Relaxed surfaces of SnNi3 (Pmmn)

Miller indices refer to the conventional cell with roughly a = 5.3 Å, b = 4.2 Å, c = 4.5 Å. A slab's termination, or an adsorbate's site, needn't be the most stable one. Unless it was free, the lattice is the bulk crystal's, which may come from another functional.

A (001) slab (12 Ni and 4 Sn atoms), relaxed in r2SCAN:
16
Lattice="4.2259 0 0 0 5.2778 0 0 0 21.7386" pbc="T T F"
Sn 0 0 7.09
Ni 0 2.639 7.408
Ni 2.113 1.361 7.849
Ni 2.113 3.917 7.849
Ni 0 1.284 9.386
Ni 0 3.994 9.386
Ni 2.113 0 9.994
Sn 2.113 2.639 10.092
Sn 0 0 11.647
Ni 0 2.639 11.745
Ni 2.113 1.355 12.353
Ni 2.113 3.923 12.353
Ni 0 1.278 13.889
Ni 0 4 13.889
Ni 2.113 0 14.331
Sn 2.113 2.639 14.649

A (001) slab with F added as an adsorbate (1 F, 24 Ni and 8 Sn atoms), relaxed in r2SCAN with the first 16 atoms held:
33
Lattice="4.2259 5.2778 0 -4.2259 5.2778 0 0 0 21.7386" pbc="T T F"
Sn 0 0 5.84
Sn 0 5.278 5.84
Ni 0 2.639 6.158
Ni 0 7.917 6.158
Ni -2.113 3.917 6.599
Ni 2.113 3.917 6.599
Ni -2.113 6.639 6.599
Ni 2.113 6.639 6.599
Ni 0 1.284 8.136
Ni 0 3.994 8.136
Ni 0 6.562 8.136
Ni 0 9.272 8.136
Ni -2.113 5.278 8.744
Ni 2.113 5.278 8.744
Sn -2.113 2.639 8.842
Sn 2.113 2.639 8.842
Sn -4.208 5.273 10.391
Sn -0.018 5.273 10.391
Ni -0.001 2.637 10.493
Ni 0.001 7.915 10.493
Ni 2.113 3.948 11.058
Ni 2.113 6.62 11.066
Ni -2.113 3.937 11.157
Ni -2.113 6.636 11.155
Ni -0.008 1.271 12.608
Ni 0.004 3.965 12.639
Ni 0.008 6.549 12.608
Ni -0.004 9.243 12.639
Ni 2.113 5.279 13.049
Ni -2.113 5.208 13.204
Sn 2.113 2.696 13.395
Sn 2.113 7.87 13.403
F -2.113 6.32 14.802

A (001) slab with F added as an adsorbate (1 F, 24 Ni and 8 Sn atoms), relaxed in r2SCAN with the first 16 atoms held:
33
Lattice="4.2259 5.2778 0 -4.2259 5.2778 0 0 0 21.7386" pbc="T T F"
Sn 0 0 5.84
Sn 0 5.278 5.84
Ni 0 2.639 6.158
Ni 0 7.917 6.158
Ni -2.113 3.917 6.599
Ni 2.113 3.917 6.599
Ni -2.113 6.639 6.599
Ni 2.113 6.639 6.599
Ni 0 1.284 8.136
Ni 0 3.994 8.136
Ni 0 6.562 8.136
Ni 0 9.272 8.136
Ni -2.113 5.278 8.744
Ni 2.113 5.278 8.744
Sn -2.113 2.639 8.842
Sn 2.113 2.639 8.842
Sn -4.224 5.278 10.39
Sn -0.006 5.278 10.398
Ni -0.002 2.661 10.528
Ni -0.002 7.895 10.528
Ni -2.121 3.942 11.107
Ni 2.113 3.934 11.068
Ni -2.121 6.613 11.107
Ni 2.113 6.621 11.068
Ni -0.001 1.278 12.636
Ni -0.001 9.277 12.636
Ni -0.001 3.975 12.663
Ni -0.001 6.581 12.663
Ni 2.173 5.278 13.044
Ni -2.203 5.278 13.196
Sn 2.093 2.668 13.358
Sn 2.093 7.887 13.358
F -0.417 5.278 14.186

A (001) slab with F added as an adsorbate (1 F, 24 Ni and 8 Sn atoms), relaxed in r2SCAN with the first 16 atoms held:
33
Lattice="4.2259 5.2778 0 -4.2259 5.2778 0 0 0 21.7386" pbc="T T F"
Sn 0 0 5.84
Sn 0 5.278 5.84
Ni 0 2.639 6.158
Ni 0 7.917 6.158
Ni -2.113 3.917 6.599
Ni 2.113 3.917 6.599
Ni -2.113 6.639 6.599
Ni 2.113 6.639 6.599
Ni 0 1.284 8.136
Ni 0 3.994 8.136
Ni 0 6.562 8.136
Ni 0 9.272 8.136
Ni -2.113 5.278 8.744
Ni 2.113 5.278 8.744
Sn -2.113 2.639 8.842
Sn 2.113 2.639 8.842
Sn 0 0 10.387
Sn 0 5.278 10.397
Ni 0 2.665 10.539
Ni 0 7.89 10.539
Ni -2.12 3.938 11.083
Ni 2.12 3.938 11.083
Ni -2.12 6.618 11.083
Ni 2.12 6.618 11.083
Ni 0 1.276 12.639
Ni 0 9.28 12.639
Ni 0 3.977 12.667
Ni 0 6.578 12.667
Ni -2.183 5.278 13.099
Ni 2.183 5.278 13.099
Sn -2.113 2.639 13.357
Sn 2.113 2.639 13.357
F 0 5.278 14.183

A (001) slab with F added as an adsorbate (1 F, 24 Ni and 8 Sn atoms), relaxed in r2SCAN with the first 16 atoms held:
33
Lattice="4.2259 5.2778 0 -4.2259 5.2778 0 0 0 21.7386" pbc="T T F"
Sn 0 0 5.84
Sn 0 5.278 5.84
Ni 0 2.639 6.158
Ni 0 7.917 6.158
Ni -2.113 3.917 6.599
Ni 2.113 3.917 6.599
Ni -2.113 6.639 6.599
Ni 2.113 6.639 6.599
Ni 0 1.284 8.136
Ni 0 3.994 8.136
Ni 0 6.562 8.136
Ni 0 9.272 8.136
Ni -2.113 5.278 8.744
Ni 2.113 5.278 8.744
Sn -2.113 2.639 8.842
Sn 2.113 2.639 8.842
Sn 0 0 10.398
Sn 0 5.278 10.398
Ni 0.004 2.639 10.495
Ni -0.004 7.917 10.495
Ni -2.113 3.913 11.077
Ni 2.113 3.915 11.117
Ni -2.113 6.64 11.117
Ni 2.113 6.642 11.077
Ni 0.01 1.284 12.639
Ni 0.01 3.993 12.639
Ni -0.01 6.562 12.639
Ni -0.01 9.271 12.639
Ni -2.113 5.27 13.04
Ni 2.113 5.285 13.04
Sn -2.113 2.639 13.392
Sn 2.113 2.639 13.523
F 2.113 2.639 15.472
